Relaxed structures from a DFT study of Sb on Rh's site at the top of the slip by 1/6[11-2] on (111) in Rh (Fm-3m)

They can include metastable forms and reference structures, such as a clean host or a free molecule. Learned potentials proposed many of the starting structures, and made any amorphous part.

A guest at one site (Rh119Sb), relaxed in r2SCAN with the slip held:
120
Lattice="8.0634 -4.6554 0 0 9.3109 0 -0.5913 1.2104 22.0072" pbc="T T T"
Rh 5.377 -1.553 1.062
Rh 1.344 0.776 1.062
Rh 4.031 0.776 1.064
Rh 6.719 0.775 1.063
Rh -0.002 3.104 1.065
Rh 2.688 3.104 1.063
Rh 5.377 3.104 1.065
Rh 1.344 5.432 1.062
Rh 4.031 5.432 1.061
Rh 6.72 5.431 1.061
Rh -0.001 7.759 1.06
Rh 2.688 7.759 1.066
Rh 4.031 -0.777 3.252
Rh 6.718 -0.776 3.258
Rh 0 1.553 3.251
Rh 2.688 1.552 3.257
Rh 5.376 1.553 3.252
Rh 1.344 3.88 3.253
Rh 4.033 3.88 3.252
Rh 6.72 3.879 3.256
Rh 0 6.207 3.254
Rh 2.688 6.207 3.257
Rh 5.376 6.207 3.254
Rh 1.344 8.534 3.25
Rh 2.688 0 5.445
Rh 5.386 -0.004 5.433
Rh 1.343 2.328 5.445
Rh 4.034 2.328 5.445
Rh 2.689 4.668 5.432
Rh 5.371 4.656 5.45
Rh 1.342 6.988 5.45
Rh 4.033 6.988 5.45
Rh -0.014 9.302 5.426
Rh 6.722 -2.332 5.45
Rh 6.718 2.323 5.45
Rh 0.004 4.654 5.45
Rh 5.383 -1.554 7.639
Rh 1.324 0.765 7.6
Rh 4.047 0.765 7.617
Rh 6.724 0.773 7.642
Rh -0.002 3.106 7.641
Rh 2.686 3.124 7.615
Rh 5.376 3.104 7.644
Rh 1.347 5.438 7.639
Rh 4.032 5.436 7.64
Rh 6.716 5.427 7.639
Rh -0.005 7.757 7.639
Rh 2.689 7.758 7.641
Rh 4.044 -0.82 9.831
Rh 6.71 -0.775 9.835
Rh -0.023 1.56 9.832
Rh 5.405 1.559 9.839
Rh 1.311 3.912 9.826
Rh 4.053 3.902 9.838
Rh 6.726 3.883 9.832
Rh -0.001 6.21 9.833
Rh 2.685 6.2 9.833
Rh 5.377 6.206 9.832
Rh 1.339 8.511 9.833
Sb 2.69 1.552 9.857
Rh 4.783 -1.896 12.123
Rh 7.464 -1.886 12.123
Rh 0.74 0.428 12.126
Rh 3.459 0.415 12.149
Rh 6.133 0.434 12.124
Rh 2.09 2.787 12.145
Rh 4.791 2.766 12.138
Rh 7.471 2.763 12.118
Rh 0.75 5.09 12.122
Rh 3.442 5.094 12.122
Rh 6.128 5.089 12.118
Rh 2.098 7.407 12.124
Rh 7.474 -3.442 14.304
Rh 3.437 -1.127 14.322
Rh 6.124 -1.118 14.306
Rh 2.097 1.211 14.305
Rh 4.788 1.212 14.316
Rh 7.471 1.212 14.305
Rh 0.744 3.54 14.321
Rh 3.443 3.539 14.316
Rh 6.133 3.542 14.309
Rh 2.094 5.863 14.306
Rh 4.786 5.864 14.305
Rh 0.757 8.194 14.304
Rh 6.128 -2.67 16.494
Rh 2.095 -0.341 16.498
Rh 4.786 -0.342 16.497
Rh 7.472 -0.341 16.494
Rh 0.752 1.985 16.498
Rh 3.44 1.986 16.495
Rh 6.129 1.988 16.499
Rh 2.097 4.315 16.497
Rh 4.786 4.315 16.499
Rh 7.471 4.314 16.493
Rh 0.752 6.642 16.494
Rh 3.44 6.642 16.494
Rh 4.784 -1.894 18.687
Rh 7.471 -1.893 18.688
Rh 0.752 0.434 18.688
Rh 3.441 0.434 18.689
Rh 6.13 0.434 18.688
Rh 2.097 2.762 18.687
Rh 4.783 2.763 18.688
Rh 7.472 2.763 18.687
Rh 0.752 5.09 18.688
Rh 3.441 5.091 18.688
Rh 6.129 5.09 18.688
Rh 2.096 7.418 18.689
Rh 7.471 -3.445 20.878
Rh 3.44 -1.117 20.88
Rh 6.129 -1.117 20.879
Rh 2.097 1.211 20.879
Rh 4.784 1.211 20.88
Rh 7.471 1.211 20.88
Rh 0.754 3.538 20.879
Rh 3.44 3.537 20.879
Rh 6.128 3.538 20.879
Rh 2.096 5.866 20.878
Rh 4.784 5.866 20.879
Rh 0.753 8.193 20.88

A guest at one site (Rh119Sb), relaxed in r2SCAN with the slip held:
120
Lattice="8.0634 -4.6554 0 0 9.3109 0 -0.5913 1.2104 22.0072" pbc="T T T"
Rh 5.374 -1.551 1.063
Rh 1.343 0.776 1.06
Rh 4.032 0.777 1.057
Rh 6.72 0.776 1.061
Rh 0 3.104 1.057
Rh 2.688 3.104 1.057
Rh 5.377 3.104 1.064
Rh 1.344 5.431 1.063
Rh 4.032 5.431 1.06
Rh 6.719 5.432 1.056
Rh 0 7.758 1.055
Rh 2.687 7.758 1.056
Rh 4.041 -0.781 3.238
Rh 0 1.552 3.249
Rh 2.687 1.551 3.25
Rh 1.345 3.891 3.237
Rh 6.709 3.874 3.236
Rh 1.344 8.535 3.248
Rh 6.725 -0.777 3.255
Rh 5.372 1.548 3.256
Rh 4.027 3.878 3.256
Rh -0.001 6.211 3.255
Rh 2.69 6.212 3.255
Rh 5.378 6.205 3.255
Rh 2.702 -0.009 5.423
Rh 5.381 -0.006 5.448
Rh 1.344 2.348 5.422
Rh 6.714 2.325 5.448
Rh 0.001 4.661 5.449
Rh 2.687 4.663 5.447
Rh 5.371 4.652 5.446
Rh -0.017 9.3 5.42
Rh 6.72 -2.327 5.452
Rh 4.032 2.327 5.452
Rh 1.345 6.982 5.452
Rh 4.038 6.982 5.45
Rh 5.375 -1.55 7.649
Rh 6.72 0.776 7.646
Rh -0.016 3.131 7.649
Rh 2.702 3.13 7.65
Rh 5.376 3.104 7.643
Rh 1.345 5.43 7.648
Rh 4.031 5.432 7.647
Rh 6.687 5.43 7.642
Rh -0.017 7.731 7.644
Sb 1.349 0.779 7.675
Rh 4.063 0.774 7.652
Rh 2.703 7.732 7.653
Rh 4.029 -0.774 9.843
Rh 6.711 -0.776 9.84
Rh 5.388 1.558 9.835
Rh 1.344 3.877 9.842
Rh 4.044 3.887 9.835
Rh 6.717 3.879 9.83
Rh 0 6.195 9.835
Rh 2.684 6.201 9.841
Rh 5.366 6.213 9.834
Rh -0.025 1.552 9.88
Rh 2.728 1.576 9.884
Rh 1.331 8.51 9.883
Rh 4.786 -1.892 12.12
Rh 7.47 -1.881 12.139
Rh 0.758 0.44 12.131
Rh 3.438 0.427 12.133
Rh 6.124 0.439 12.118
Rh 2.088 2.764 12.133
Rh 4.776 2.759 12.119
Rh 7.475 2.763 12.11
Rh 0.753 5.091 12.121
Rh 3.442 5.083 12.118
Rh 6.131 5.092 12.11
Rh 2.108 7.407 12.14
Rh 7.471 -3.446 14.304
Rh 3.442 -1.12 14.313
Rh 6.128 -1.115 14.302
Rh 2.097 1.21 14.308
Rh 4.785 1.211 14.304
Rh 7.471 1.212 14.299
Rh 0.751 3.541 14.312
Rh 3.442 3.539 14.304
Rh 6.129 3.539 14.298
Rh 2.098 5.866 14.303
Rh 4.786 5.864 14.299
Rh 0.75 8.192 14.304
Rh 6.127 -2.669 16.491
Rh 2.097 -0.342 16.494
Rh 4.785 -0.341 16.493
Rh 7.472 -0.34 16.492
Rh 0.753 1.986 16.493
Rh 3.442 1.987 16.491
Rh 6.129 1.987 16.49
Rh 2.096 4.314 16.493
Rh 4.785 4.314 16.491
Rh 7.471 4.314 16.49
Rh 0.752 6.641 16.492
Rh 3.44 6.641 16.492
Rh 4.785 -1.893 18.685
Rh 7.472 -1.893 18.683
Rh 0.752 0.435 18.683
Rh 3.44 0.435 18.686
Rh 6.129 0.435 18.685
Rh 2.096 2.761 18.684
Rh 4.784 2.762 18.685
Rh 7.472 2.762 18.684
Rh 0.753 5.091 18.684
Rh 3.441 5.09 18.685
Rh 6.128 5.09 18.683
Rh 2.096 7.417 18.685
Rh 7.473 -3.445 20.874
Rh 3.442 -1.118 20.875
Rh 6.127 -1.116 20.878
Rh 2.095 1.211 20.875
Rh 4.785 1.21 20.875
Rh 7.473 1.211 20.876
Rh 0.753 3.538 20.875
Rh 3.442 3.538 20.879
Rh 6.127 3.538 20.874
Rh 2.096 5.867 20.875
Rh 4.784 5.865 20.875
Rh 0.752 8.192 20.877

A guest at one site (Rh119Sb), relaxed in r2SCAN with the slip held:
120
Lattice="8.0634 -4.6554 0 0 9.3109 0 -0.5913 1.2104 22.0072" pbc="T T T"
Rh 4.041 0.77 1.043
Rh 1.344 5.445 1.042
Rh 6.71 5.425 1.042
Rh 5.379 -1.556 1.06
Rh 1.344 0.775 1.051
Rh 6.725 0.775 1.061
Rh -0.001 3.104 1.052
Rh 2.688 3.103 1.052
Rh 5.373 3.099 1.06
Rh 4.027 5.43 1.061
Rh -0.002 7.764 1.06
Rh 2.69 7.764 1.061
Rh -0.019 1.541 3.221
Rh 2.705 1.542 3.223
Rh 1.344 3.902 3.22
Rh 4.039 -0.778 3.255
Rh 6.719 -0.776 3.255
Rh 5.381 1.547 3.256
Rh 4.033 3.879 3.256
Rh 6.713 3.877 3.254
Rh 0.001 6.215 3.255
Rh 2.687 6.213 3.255
Rh 5.37 6.203 3.254
Rh 1.344 8.533 3.256
Rh 6.688 -2.327 5.457
Rh 2.705 -0.027 5.458
Rh 5.376 0 5.458
Sb 1.341 2.326 5.455
Rh 4.064 2.329 5.459
Rh 6.72 2.328 5.458
Rh -0.016 4.683 5.455
Rh 2.705 4.683 5.457
Rh 5.375 4.655 5.457
Rh 1.344 6.983 5.458
Rh 4.032 6.983 5.457
Rh -0.016 9.283 5.458
Rh 5.37 -1.546 7.655
Rh 1.344 0.755 7.692
Rh 4.033 0.776 7.656
Rh 6.713 0.777 7.656
Rh -0.016 3.113 7.691
Rh 2.704 3.113 7.687
Rh 5.381 3.108 7.656
Rh 1.344 5.433 7.655
Rh 4.038 5.434 7.655
Rh 6.719 5.431 7.655
Rh 0.001 7.752 7.656
Rh 2.686 7.753 7.657
Rh 4.026 -0.776 9.838
Rh 2.689 1.551 9.848
Rh 5.374 1.557 9.84
Rh 1.344 3.88 9.848
Rh 6.724 3.88 9.837
Rh -0.004 6.202 9.838
Rh 2.692 6.203 9.84
Rh 5.378 6.211 9.836
Rh 6.713 -0.767 9.861
Rh -0.007 1.549 9.852
Rh 4.039 3.885 9.859
Rh 1.349 8.524 9.861
Rh 4.786 -1.894 12.116
Rh 7.473 -1.892 12.126
Rh 0.754 0.434 12.126
Rh 3.442 0.434 12.122
Rh 6.126 0.434 12.118
Rh 2.096 2.762 12.121
Rh 4.785 2.763 12.124
Rh 7.472 2.763 12.116
Rh 0.753 5.091 12.123
Rh 3.44 5.09 12.124
Rh 6.128 5.091 12.115
Rh 2.094 7.416 12.118
Rh 7.47 -3.446 14.301
Rh 3.44 -1.118 14.298
Rh 6.127 -1.117 14.301
Rh 2.097 1.21 14.302
Rh 4.785 1.211 14.301
Rh 7.471 1.21 14.298
Rh 0.754 3.538 14.301
Rh 3.441 3.539 14.301
Rh 6.129 3.539 14.299
Rh 2.097 5.866 14.3
Rh 4.785 5.866 14.3
Rh 0.753 8.193 14.302
Rh 6.128 -2.669 16.488
Rh 2.097 -0.342 16.489
Rh 4.785 -0.341 16.489
Rh 7.473 -0.341 16.487
Rh 0.752 1.986 16.487
Rh 3.44 1.987 16.49
Rh 6.129 1.986 16.488
Rh 2.096 4.313 16.489
Rh 4.784 4.314 16.489
Rh 7.472 4.314 16.489
Rh 0.752 6.642 16.488
Rh 3.44 6.642 16.488
Rh 4.784 -1.894 18.68
Rh 7.472 -1.894 18.679
Rh 0.753 0.433 18.682
Rh 3.442 0.434 18.68
Rh 6.127 0.435 18.682
Rh 2.096 2.762 18.679
Rh 4.785 2.762 18.68
Rh 7.473 2.763 18.68
Rh 0.753 5.09 18.68
Rh 3.442 5.091 18.683
Rh 6.127 5.09 18.679
Rh 2.096 7.419 18.679
Rh 7.472 -3.446 20.868
Rh 3.44 -1.118 20.873
Rh 6.128 -1.117 20.869
Rh 2.097 1.21 20.868
Rh 4.784 1.211 20.876
Rh 7.472 1.211 20.869
Rh 0.753 3.539 20.873
Rh 3.44 3.539 20.869
Rh 6.128 3.538 20.873
Rh 2.097 5.866 20.869
Rh 4.785 5.866 20.876
Rh 0.753 8.193 20.876

A guest at one site (Rh119Sb), relaxed in r2SCAN with the slip held:
120
Lattice="8.0634 -4.6554 0 0 9.3109 0 -0.5913 1.2104 22.0072" pbc="T T T"
Rh 1.326 0.764 1.027
Rh 4.048 0.765 1.027
Rh 2.688 3.126 1.026
Rh 5.383 -1.554 1.06
Rh 6.725 0.771 1.06
Rh 0 3.104 1.06
Rh 5.376 3.104 1.061
Rh 1.345 5.439 1.059
Rh 4.03 5.438 1.059
Rh 6.714 5.427 1.059
Rh -0.007 7.757 1.059
Rh 2.688 7.758 1.06
Rh 4.047 -0.803 3.264
Rh 6.719 -0.776 3.262
Rh -0.033 1.552 3.26
Sb 2.688 1.553 3.26
Rh 5.409 1.552 3.263
Rh 1.327 3.906 3.26
Rh 4.049 3.907 3.261
Rh 6.72 3.879 3.262
Rh 0 6.207 3.262
Rh 2.688 6.207 3.262
Rh 5.375 6.207 3.262
Rh 1.328 8.508 3.261
Rh 6.715 -2.323 5.465
Rh 2.688 -0.022 5.498
Rh 5.376 0 5.465
Rh 1.328 2.338 5.497
Rh 4.049 2.337 5.499
Rh 6.724 2.333 5.466
Rh -0.008 4.658 5.464
Rh 2.688 4.656 5.463
Rh 5.382 4.657 5.465
Rh 1.345 6.978 5.465
Rh 4.031 6.976 5.465
Rh -0.001 9.311 5.464
Rh 5.37 -1.551 7.656
Rh 1.345 0.777 7.664
Rh 4.032 0.775 7.664
Rh 6.716 0.78 7.656
Rh -0.011 3.109 7.673
Rh 2.687 3.104 7.664
Rh 5.389 3.111 7.675
Rh 1.342 5.427 7.655
Rh 4.033 5.426 7.656
Rh 6.723 5.436 7.656
Rh 2.687 7.745 7.676
Rh 0.005 7.76 7.656
Rh 4.032 -0.777 9.843
Rh 6.72 -0.776 9.836
Rh 0 1.55 9.844
Rh 2.689 1.552 9.84
Rh 5.376 1.552 9.843
Rh 1.344 3.88 9.843
Rh 4.032 3.881 9.845
Rh 6.719 3.88 9.835
Rh 0 6.207 9.839
Rh 2.688 6.207 9.837
Rh 5.376 6.208 9.839
Rh 1.342 8.535 9.845
Rh 4.784 -1.893 12.117
Rh 7.472 -1.892 12.118
Rh 0.752 0.434 12.118
Rh 3.44 0.434 12.117
Rh 6.129 0.434 12.116
Rh 2.096 2.761 12.115
Rh 4.785 2.763 12.117
Rh 7.472 2.763 12.115
Rh 0.752 5.091 12.117
Rh 3.44 5.091 12.115
Rh 6.129 5.089 12.116
Rh 2.097 7.417 12.119
Rh 7.471 -3.445 14.297
Rh 3.44 -1.118 14.298
Rh 6.129 -1.117 14.298
Rh 2.096 1.211 14.296
Rh 4.784 1.21 14.297
Rh 7.472 1.211 14.297
Rh 0.754 3.538 14.296
Rh 3.439 3.537 14.295
Rh 6.128 3.538 14.297
Rh 2.097 5.866 14.296
Rh 4.785 5.866 14.297
Rh 0.753 8.193 14.298
Rh 6.128 -2.67 16.485
Rh 2.096 -0.343 16.487
Rh 4.786 -0.341 16.485
Rh 7.471 -0.341 16.486
Rh 0.753 1.986 16.484
Rh 3.439 1.986 16.484
Rh 6.129 1.986 16.484
Rh 2.097 4.314 16.484
Rh 4.785 4.314 16.487
Rh 7.471 4.314 16.484
Rh 0.753 6.643 16.484
Rh 3.44 6.643 16.484
Rh 4.784 -1.893 18.678
Rh 7.472 -1.893 18.674
Rh 0.752 0.433 18.673
Rh 3.44 0.434 18.673
Rh 6.129 0.435 18.681
Rh 2.096 2.763 18.677
Rh 4.785 2.763 18.674
Rh 7.472 2.762 18.678
Rh 0.752 5.09 18.673
Rh 3.441 5.091 18.673
Rh 6.129 5.09 18.68
Rh 2.097 7.418 18.68
Rh 7.461 -3.451 20.854
Rh 3.443 -1.112 20.873
Rh 6.131 -1.122 20.873
Rh 2.097 1.211 20.864
Rh 4.795 1.205 20.854
Rh 7.478 1.209 20.873
Rh 0.752 3.539 20.865
Rh 3.441 3.538 20.865
Rh 6.125 3.534 20.873
Rh 2.097 5.878 20.854
Rh 4.779 5.864 20.873
Rh 0.75 8.199 20.873

A guest at one site (Rh119Sb), relaxed in r2SCAN with the slip held:
120
Lattice="8.0634 -4.6554 0 0 9.3109 0 -0.5913 1.2104 22.0072" pbc="T T T"
Rh 5.376 -1.551 1.067
Sb 1.344 0.774 1.067
Rh 4.064 0.776 1.068
Rh 6.721 0.776 1.066
Rh -0.017 3.131 1.065
Rh 2.704 3.13 1.066
Rh 5.376 3.104 1.067
Rh 1.344 5.432 1.066
Rh 4.031 5.431 1.066
Rh 6.687 5.432 1.066
Rh -0.016 7.732 1.067
Rh 2.704 7.732 1.069
Rh 4.032 -0.777 3.269
Rh 6.712 -0.774 3.268
Rh -0.016 1.562 3.301
Rh 2.707 1.563 3.302
Rh 5.381 1.556 3.27
Rh 1.343 3.88 3.268
Rh 4.038 3.881 3.269
Rh 6.719 3.88 3.269
Rh 0.001 6.201 3.269
Rh 2.687 6.199 3.269
Rh 5.37 6.212 3.268
Rh 1.344 8.513 3.302
Rh 6.71 -2.322 5.482
Rh 2.688 0 5.472
Rh 5.372 0.004 5.464
Rh 1.344 2.328 5.473
Rh 4.042 2.334 5.483
Rh 6.725 2.329 5.464
Rh -0.002 4.651 5.463
Rh 2.69 4.651 5.464
Rh 5.379 4.66 5.464
Rh 1.344 6.97 5.483
Rh 4.026 6.984 5.464
Rh 0 9.311 5.473
Rh 5.376 -1.552 7.653
Rh 1.344 0.776 7.656
Rh 4.033 0.776 7.66
Rh 6.72 0.776 7.656
Rh 0 3.105 7.659
Rh 2.689 3.105 7.661
Rh 5.375 3.103 7.653
Rh 1.344 5.431 7.654
Rh 4.031 5.431 7.656
Rh 6.719 5.431 7.66
Rh -0.001 7.758 7.66
Rh 2.688 7.759 7.66
Rh 4.031 -0.778 9.835
Rh 6.719 -0.776 9.837
Rh 0.002 1.552 9.836
Rh 2.688 1.552 9.837
Rh 5.375 1.553 9.838
Rh 1.342 3.88 9.835
Rh 4.033 3.88 9.838
Rh 6.719 3.88 9.835
Rh 0.001 6.206 9.838
Rh 2.688 6.207 9.838
Rh 5.375 6.208 9.837
Rh 1.344 8.535 9.837
Rh 4.785 -1.893 12.113
Rh 7.472 -1.894 12.112
Rh 0.751 0.435 12.111
Rh 3.44 0.436 12.115
Rh 6.129 0.434 12.113
Rh 2.097 2.761 12.113
Rh 4.784 2.762 12.114
Rh 7.472 2.762 12.113
Rh 0.753 5.09 12.113
Rh 3.44 5.09 12.112
Rh 6.128 5.09 12.113
Rh 2.097 7.419 12.113
Rh 7.472 -3.445 14.292
Rh 3.441 -1.118 14.292
Rh 6.126 -1.116 14.295
Rh 2.096 1.211 14.292
Rh 4.785 1.21 14.293
Rh 7.473 1.211 14.293
Rh 0.753 3.538 14.291
Rh 3.443 3.54 14.296
Rh 6.127 3.538 14.292
Rh 2.096 5.867 14.291
Rh 4.784 5.865 14.292
Rh 0.752 8.192 14.295
Rh 6.128 -2.669 16.477
Rh 2.096 -0.342 16.478
Rh 4.784 -0.341 16.485
Rh 7.472 -0.341 16.477
Rh 0.752 1.986 16.481
Rh 3.44 1.987 16.478
Rh 6.128 1.986 16.482
Rh 2.097 4.315 16.478
Rh 4.784 4.314 16.485
Rh 7.472 4.313 16.477
Rh 0.753 6.642 16.484
Rh 3.44 6.642 16.482
Rh 4.788 -1.897 18.678
Rh 7.471 -1.893 18.669
Rh 0.752 0.434 18.669
Rh 3.451 0.429 18.659
Rh 6.134 0.433 18.678
Rh 2.097 2.761 18.669
Rh 4.781 2.758 18.678
Rh 7.47 2.768 18.678
Rh 0.752 5.103 18.659
Rh 3.435 5.089 18.677
Rh 6.117 5.083 18.658
Rh 2.099 7.423 18.678
Rh 7.455 -3.455 20.84
Rh 2.114 1.202 20.84
Rh 0.753 3.56 20.839
Rh 3.448 -1.12 20.872
Rh 6.128 -1.117 20.873
Rh 4.79 1.205 20.873
Rh 7.473 1.217 20.871
Rh 3.441 3.538 20.873
Rh 6.121 3.536 20.871
Rh 2.095 5.872 20.872
Rh 4.778 5.861 20.872
Rh 0.753 8.193 20.873
